Relaxed surfaces of Pt3Ge (I4/mcm)

Miller indices refer to the conventional cell with roughly a = 5.5 Å, c = 8.0 Å. A slab's termination, or an adsorbate's site, needn't be the most stable one. Unless it was free, the lattice is the bulk crystal's, which may come from another functional.

A (101) slab (6 Ge and 18 Pt atoms), relaxed in PBEsol with the first 8 atoms held:
24
Lattice="5.4937 0 0 -2.7468 4.8386 0 0 0 26.0253" pbc="T T F"
Pt 1.676 2.672 11.633
Ge 0 0.08 11.882
Pt 2.747 0.08 11.882
Pt -1.071 2.328 12.131
Pt 1.071 1.112 13.894
Ge 0 3.36 14.143
Pt 2.747 3.36 14.143
Pt 3.817 0.768 14.393
Ge 0.074 3.18 7.192
Pt 4.369 1.062 7.255
Pt 2.553 3.163 7.4
Pt 1.599 0.485 7.496
Pt 1.003 4.271 9.407
Ge 2.634 1.655 9.455
Pt 0.037 1.613 9.678
Pt -1.691 3.843 9.876
Pt -1.056 4.436 16.149
Pt -0.037 1.827 16.348
Ge 2.859 1.785 16.571
Pt 1.744 4.008 16.618
Pt -1.599 2.955 18.529
Pt 2.941 0.277 18.625
Ge -0.074 0.26 18.833
Pt 1.125 2.378 18.77

A (211) slab (10 Ge and 30 Pt atoms), relaxed in PBEsol with the first 14 atoms held:
40
Lattice="5.5639 0 0 -2.5725 9.2033 0 0 0 24.7848" pbc="T T F"
Pt 3.29 6.466 10.502
Pt 4.278 2.142 10.632
Ge 0.209 6.744 10.632
Ge 0.07 0.062 11.805
Pt 1.566 4.663 11.805
Pt 2.553 0.34 11.935
Pt -1.216 4.483 12.194
Pt 1.635 7.365 12.591
Pt 0.439 2.305 12.85
Ge 2.922 2.583 12.979
Pt -1.147 7.185 12.979
Pt 4.278 0.503 14.153
Ge 0.209 5.104 14.153
Pt 2.692 5.382 14.283
Ge 0.229 8.267 7.205
Pt 4.249 3.806 7.376
Pt 2.709 8.692 7.419
Pt 1.606 3.747 7.54
Ge 0.115 1.846 7.933
Pt -1.258 6.481 7.889
Pt 3.125 1.361 8.09
Pt 1.527 6.334 8.296
Ge 2.959 4.155 9.546
Pt -1.104 8.786 9.488
Pt -0.089 4.526 9.638
Pt 1.636 8.678 9.896
Pt 1.429 2.246 10.149
Pt 1.562 0.399 14.636
Pt 4.347 3.17 14.889
Pt 0.508 7.322 15.147
Ge 3.024 7.693 15.239
Pt 1.523 3.062 15.296
Pt -1.108 5.514 16.489
Pt -0.134 1.284 16.695
Ge 2.876 0.799 16.852
Pt 1.677 5.367 16.895
Pt -1.187 8.101 17.245
Pt 3.273 3.156 17.366
Pt 1.734 8.042 17.409
Ge 0.19 3.581 17.58

A (312) slab (14 Ge and 42 Pt atoms), relaxed in PBEsol with the first 20 atoms held:
56
Lattice="5.5639 0 0 0.2793 13.5688 0 0 0 25.3668" pbc="T T F"
Pt 4.348 5.945 10.74
Pt 1.566 5.7 11.091
Pt 1.705 12.485 11.091
Pt 4.487 12.239 11.442
Pt 0.578 9.981 11.712
Ge 2.922 3.448 11.887
Ge 3.061 10.232 11.887
Pt 5.405 3.699 12.063
Pt 1.496 1.441 12.332
Pt 4.278 1.196 12.683
Pt 4.417 7.98 12.683
Pt 1.635 7.735 13.035
Pt 3.29 5.477 13.304
Ge 0.209 5.728 13.48
Ge 0.349 12.513 13.48
Pt 2.832 12.764 13.655
Pt 4.487 10.506 13.925
Pt 1.566 3.476 14.276
Pt 1.705 10.26 14.276
Pt 4.348 3.231 14.627
Ge 5.628 3.24 7.206
Pt 2.484 3.513 7.502
Pt 4.218 1.381 7.709
Pt 1.408 0.955 8.056
Pt 1.466 7.872 8.18
Pt 4.322 7.69 8.272
Pt 0.352 5.347 8.469
Ge 2.853 5.757 8.542
Ge 2.994 12.422 8.542
Pt 5.462 12.578 8.768
Pt 1.643 10.481 9.126
Pt 4.397 10.172 9.49
Pt 4.203 3.455 9.574
Pt 1.388 3.154 9.936
Pt 3.177 0.901 10.171
Ge 0.088 1.003 10.252
Ge 5.727 7.987 10.28
Pt 2.725 8.222 10.528
Pt 0.406 0.954 14.839
Ge 2.968 1.189 15.087
Ge 3.043 8.173 15.115
Pt 5.518 8.275 15.196
Pt 1.743 6.023 15.431
Pt 4.492 5.721 15.792
Pt 4.577 12.573 15.877
Pt 1.767 12.264 16.241
Pt 3.512 10.167 16.599
Ge 0.279 3.419 16.824
Ge 0.417 10.323 16.825
Pt 2.779 3.829 16.898
Pt 4.373 1.486 17.095
Pt 1.665 1.304 17.187
Pt 1.723 8.221 17.31
Pt 4.477 7.795 17.658
Pt 0.647 5.663 17.864
Ge 3.067 5.937 18.161

A (102) slab (14 Ge and 42 Pt atoms), relaxed in PBEsol with the first 20 atoms held:
56
Lattice="5.4937 0 0 0 13.5717 0 0 0 25.507" pbc="T T F"
Pt 4.423 1.586 10.963
Pt 1.071 8.372 10.963
Pt 1.676 1.096 11.319
Pt 3.817 7.882 11.319
Ge 0 3.622 11.947
Pt 2.747 3.622 11.947
Ge 0 10.408 11.947
Pt 2.747 10.408 11.947
Pt 1.676 6.148 12.576
Pt 3.817 12.934 12.576
Pt 4.423 5.658 12.931
Pt 1.071 12.444 12.931
Pt 0 1.398 13.56
Ge 2.747 1.398 13.56
Pt 0 8.184 13.56
Ge 2.747 8.184 13.56
Pt 1.071 3.924 14.188
Pt 4.423 10.71 14.188
Pt 3.817 3.434 14.544
Pt 1.676 10.22 14.544
Ge 2.731 3.586 7.23
Pt 5.344 3.686 7.345
Pt 4.423 6.225 7.926
Pt 1.653 5.671 7.959
Pt 1.091 13.011 8.105
Ge 5.216 1.373 8.389
Pt 3.777 12.563 8.387
Ge 0.175 8.231 8.509
Pt 2.77 1.486 8.614
Pt 2.656 8.088 8.697
Pt 1.621 10.549 9.266
Pt 3.783 3.943 9.509
Pt 4.377 10.075 9.542
Pt 1.057 3.278 9.707
Ge 2.624 5.997 10.218
Pt 0.055 5.837 10.392
Ge 2.557 12.518 10.44
Pt 5.469 12.51 10.469
Pt 2.772 6.082 15.038
Ge 0.19 6.074 15.067
Pt 2.692 12.755 15.115
Ge 0.122 12.595 15.289
Pt 1.689 1.742 15.8
Pt 4.457 1.077 15.998
Pt 3.864 8.517 15.965
Pt 1.126 8.043 16.241
Pt 0.09 10.503 16.81
Pt 5.471 3.534 16.893
Ge 2.572 10.361 16.998
Ge 3.024 3.647 17.118
Pt 4.463 6.029 17.12
Pt 1.656 5.58 17.402
Pt 1.094 12.921 17.548
Pt 3.817 12.367 17.581
Pt 2.897 1.334 18.162
Ge 0.016 1.434 18.277

A (312) slab (14 Ge and 42 Pt atoms), relaxed in PBEsol with the first 22 atoms held:
56
Lattice="5.5639 0 0 0.2793 13.5688 0 0 0 25.3668" pbc="T T F"
Pt 1.635 7.735 10.646
Pt 3.29 5.477 10.915
Ge 0.209 5.728 11.091
Ge 0.349 12.513 11.091
Pt 2.832 12.764 11.267
Pt 4.487 10.506 11.536
Pt 1.566 3.476 11.887
Pt 1.705 10.26 11.887
Pt 4.348 3.231 12.238
Pt 0.439 0.972 12.508
Ge 2.922 1.224 12.683
Ge 3.061 8.008 12.683
Pt 5.544 8.26 12.859
Pt 1.635 6.001 13.128
Pt 4.417 5.756 13.48
Pt 4.557 12.54 13.48
Pt 1.775 12.295 13.831
Pt 3.43 10.037 14.1
Ge 0.209 3.504 14.276
Ge 0.349 10.288 14.276
Pt 2.692 3.755 14.451
Pt 4.348 1.497 14.721
Pt 4.165 3.354 7.384
Pt 1.362 3.018 7.506
Ge 0.036 0.951 7.838
Pt 3.154 0.896 7.856
Ge 0.209 7.818 8.003
Pt 2.677 8.12 8.216
Pt 4.309 5.927 8.327
Pt 1.519 5.613 8.689
Pt 1.618 12.537 8.753
Pt 4.486 12.234 9.019
Pt 0.571 9.972 9.27
Ge 3.045 10.313 9.291
Ge 2.859 3.492 9.439
Pt 5.406 3.705 9.739
Pt 1.496 1.46 9.983
Pt 4.44 7.989 10.304
Pt 4.278 1.193 10.357
Pt 1.704 8.039 15.01
Pt 1.543 1.243 15.063
Pt 4.487 7.772 15.384
Pt 0.576 5.527 15.628
Ge 3.124 5.74 15.928
Ge 3.217 12.487 16.076
Pt 5.691 12.828 16.097
Pt 1.776 10.567 16.348
Pt 4.644 10.264 16.614
Pt 4.463 3.619 16.677
Pt 1.674 3.305 17.039
Pt 3.305 1.112 17.151
Ge 0.21 1.414 17.364
Ge 0.383 8.281 17.528
Pt 2.829 8.336 17.51
Pt 4.62 6.214 17.86
Pt 1.818 5.878 17.983

A (314) slab (16 Ge and 48 Pt atoms), relaxed in PBEsol with the first 24 atoms held:
64
Lattice="5.5639 0 0 -0.1396 16.504 0 0 0 24.4721" pbc="T T F"
Ge 2.782 5.486 10.527
Ge -0.07 13.738 10.527
Pt 5.265 5.383 10.816
Pt 4.208 2.785 11.038
Pt 1.426 3.189 11.182
Pt 4.138 11.441 11.182
Pt 1.356 11.844 11.326
Pt 0.299 9.247 11.548
Ge 0.07 0.891 11.837
Ge 2.782 9.143 11.837
Pt 2.553 0.788 12.125
Pt 1.356 14.695 12.347
Pt 1.426 6.846 12.491
Pt 4.138 15.098 12.491
Pt 4.208 7.249 12.636
Pt 3.151 4.652 12.857
Ge 0.07 4.549 13.146
Ge 2.782 12.801 13.146
Pt 5.265 12.697 13.434
Pt 4.208 10.1 13.656
Pt 4.278 2.251 13.8
Pt 1.426 10.503 13.8
Pt 1.496 2.655 13.945
Pt 0.439 0.057 14.166
Pt 1.297 0.067 7.379
Pt 1.421 8.462 7.372
Pt 4.065 0.526 7.532
Ge -0.006 6.504 7.726
Pt 4.077 9.054 7.651
Ge 0.387 10.555 7.834
Ge 2.617 14.679 7.825
Ge 2.453 2.335 7.938
Pt 3.158 6.451 7.87
Pt 5.059 14.584 8.216
Pt 4.096 11.979 8.473
Pt 4.069 4.031 8.644
Pt 1.286 4.546 8.642
Pt 1.369 12.615 8.57
Pt 0.279 1.969 9.008
Pt 2.364 10.073 9.482
Pt 1.298 7.371 9.801
Pt 4.115 7.849 10.014
Pt 1.261 16.038 9.979
Pt 4.03 16.477 10.099
Pt 3.046 13.887 10.271
Ge 3.023 0.004 14.506
Ge 0.028 8.19 14.486
Pt 2.51 8.145 14.622
Pt 1.491 5.502 15.05
Pt 1.401 13.954 15.12
Pt 4.214 6.056 15.226
Pt 4.234 14.498 15.291
Pt 3.225 11.939 15.535
Pt 5.251 3.686 15.936
Ge 0.148 11.92 15.882
Ge 2.817 3.619 15.971
Pt 4.154 1.278 16.418
Pt 1.386 1.634 16.44
Pt 4.335 9.55 16.375
Pt 1.518 9.995 16.473
Pt 0.519 7.442 16.755
Pt 2.383 15.709 16.879
Ge -0.045 15.9 16.868
Ge 3.05 7.542 16.988

A (102) slab (14 Ge and 42 Pt atoms), relaxed in PBEsol with the first 18 atoms held:
56
Lattice="5.4937 0 0 0 13.5717 0 0 0 24.8786" pbc="T T F"
Pt 4.423 6.034 10.963
Pt 1.071 12.82 10.963
Pt 1.676 5.543 11.319
Pt 3.817 12.329 11.319
Ge 0 1.284 11.947
Pt 2.747 1.284 11.947
Ge 0 8.069 11.947
Pt 2.747 8.069 11.947
Pt 3.817 3.81 12.576
Pt 1.676 10.596 12.576
Pt 1.071 3.319 12.931
Pt 4.423 10.105 12.931
Pt 0 5.846 13.56
Ge 2.747 5.846 13.56
Pt 0 12.632 13.56
Ge 2.747 12.632 13.56
Pt 4.423 1.586 14.188
Pt 1.071 8.372 14.188
Ge 2.909 1.49 7.316
Ge 2.585 8.275 7.316
Pt 0.103 1.552 7.401
Pt 5.391 8.338 7.401
Pt 3.969 3.667 7.887
Pt 1.525 10.452 7.887
Pt 1.237 3.984 7.978
Pt 4.256 10.77 7.978
Ge 5.381 5.967 8.279
Ge 0.113 12.753 8.279
Pt 2.897 6.036 8.568
Pt 2.597 12.822 8.568
Pt 1.704 1.647 9.531
Pt 3.79 8.433 9.531
Pt 4.404 0.937 9.726
Pt 1.089 7.723 9.726
Ge 2.89 3.718 10.147
Ge 2.604 10.504 10.147
Pt 5.414 3.501 10.391
Pt 0.08 10.286 10.391
Pt 1.715 1.078 14.563
Pt 3.779 7.864 14.563
Ge 5.289 3.731 15.031
Ge 0.205 10.516 15.031
Pt 2.728 3.74 15.06
Pt 2.766 10.526 15.06
Pt 1.736 6.224 15.963
Pt 3.757 13.01 15.963
Pt 4.451 5.684 16.323
Pt 1.043 12.47 16.323
Pt 5.489 1.368 16.767
Pt 0.005 8.154 16.767
Ge 2.426 1.252 17.03
Ge 3.068 8.038 17.03
Pt 0.939 3.864 17.112
Pt 4.554 10.65 17.112
Pt 3.711 3.244 17.452
Pt 1.783 10.03 17.452

A (112) slab (8 Ge and 24 Pt atoms), relaxed in PBEsol with the first 12 atoms held:
32
Lattice="5.5639 0 0 0 7.7692 0 0 0 25.3444" pbc="T T F"
Pt 4.278 0 11.282
Pt 4.278 3.885 11.282
Pt 1.496 4.313 11.282
Pt 1.496 7.341 11.282
Pt 0.439 1.942 12.366
Ge 2.922 1.942 12.672
Ge 2.922 5.827 12.672
Pt 5.405 5.827 12.979
Pt 1.566 0 14.063
Pt 4.348 0.428 14.063
Pt 4.348 3.456 14.063
Pt 1.566 3.885 14.063
Ge 2.52 1.942 7.377
Pt 5.346 5.827 7.894
Pt 1.377 0.07 8.504
Pt 4.164 0.42 8.487
Pt 4.164 3.465 8.487
Pt 1.377 3.815 8.504
Pt 3.023 5.827 9.419
Ge 0.096 1.942 9.746
Pt 2.57 1.942 10.23
Ge 5.424 5.827 10.216
Ge 0.42 1.942 15.129
Pt 3.274 5.827 15.114
Ge 0.184 5.827 15.598
Pt 2.82 1.942 15.925
Pt 4.467 3.955 16.84
Pt 4.467 7.699 16.84
Pt 1.68 4.304 16.857
Pt 1.68 7.35 16.857
Pt 0.498 1.942 17.45
Ge 3.324 5.827 17.968

A (213) slab (12 Ge and 36 Pt atoms), relaxed in PBEsol with the first 18 atoms held:
48
Lattice="5.5639 0 0 2.7122 11.9811 0 0 0 24.7354" pbc="T T F"
Pt 2.413 10.021 10.412
Pt 5.863 1.96 10.717
Pt 6.92 7.463 10.916
Ge 2.782 1.889 11.015
Pt 4.138 7.88 11.015
Ge 2.782 5.668 11.917
Pt 4.138 11.658 11.917
Pt 4.208 0.094 12.016
Pt 5.265 5.597 12.215
Pt 5.863 9.517 12.52
Pt 4.208 3.039 12.719
Pt 1.426 3.456 12.819
Ge 2.782 9.446 12.819
Ge 5.634 1.244 13.72
Pt 6.99 7.234 13.72
Pt 4.208 7.651 13.82
Pt 2.553 1.173 14.019
Pt 3.151 5.093 14.324
Pt 3.994 4.307 7.547
Pt 5.776 10.586 7.528
Ge 2.606 10.558 7.632
Pt 1.234 4.723 7.651
Ge 5.138 6.513 7.723
Ge 5.474 2.518 8.249
Pt 6.797 8.222 8.337
Pt 3.999 8.668 8.292
Pt 2.383 2.406 8.617
Pt 2.975 6.297 9.05
Pt 4.227 0.467 9.128
Pt 4.102 11.885 9.145
Ge 5.466 9.878 10.02
Pt 4.129 4.073 10.22
Pt 1.324 4.5 10.291
Pt 4.24 10.614 14.444
Pt 6.999 11.041 14.515
Ge 5.662 5.236 14.715
Pt 4.189 2.666 15.607
Pt 1.462 3.229 15.59
Pt 2.589 8.817 15.686
Pt 0.468 0.727 16.118
Pt 1.565 6.446 16.444
Pt 4.331 6.892 16.398
Ge 2.941 0.615 16.487
Ge 5.99 8.601 17.013
Ge 2.958 4.556 17.104
Pt 4.33 10.391 17.085
Pt 5.352 4.528 17.207
Pt 7.134 10.807 17.188

A (103) slab (10 Ge and 30 Pt atoms), relaxed in PBEsol with the first 16 atoms held:
40
Lattice="5.4937 0 0 -2.7468 9.1528 0 0 0 25.2427" pbc="T T F"
Pt 1.071 3.243 10.696
Pt 0 7.547 10.828
Ge 2.747 7.547 10.828
Pt 3.817 2.697 10.96
Pt 1.676 0.77 11.892
Ge 0 5.073 12.024
Pt 2.747 5.073 12.024
Pt 4.423 0.224 12.155
Pt -1.676 7.449 13.087
Pt 0 2.6 13.219
Ge 2.747 2.6 13.219
Pt 1.071 6.904 13.351
Pt -1.071 4.976 14.283
Ge 0 0.127 14.415
Pt 2.747 0.127 14.415
Pt 1.676 4.431 14.546
Ge 2.708 5.818 7.26
Pt 0.07 5.799 7.429
Pt 4.425 1.601 7.463
Pt 1.747 1.133 7.694
Ge 0.343 3.409 8.107
Pt 1.097 8.176 8.203
Pt 2.791 3.54 8.342
Pt -1.675 7.692 8.438
Pt 1.701 5.754 9.585
Pt 0.013 0.747 9.741
Ge 2.937 0.747 9.722
Pt -1.053 5.152 9.776
Pt 3.8 2.522 15.467
Ge -0.19 6.927 15.52
Pt 2.734 6.927 15.501
Pt 1.046 1.92 15.657
Pt 1.675 9.134 16.805
Pt -0.044 4.134 16.9
Pt -1.097 8.651 17.04
Ge 2.404 4.265 17.136
Pt 1 6.541 17.549
Pt 2.676 1.875 17.814
Pt -1.679 6.073 17.779
Ge 0.038 1.856 17.983
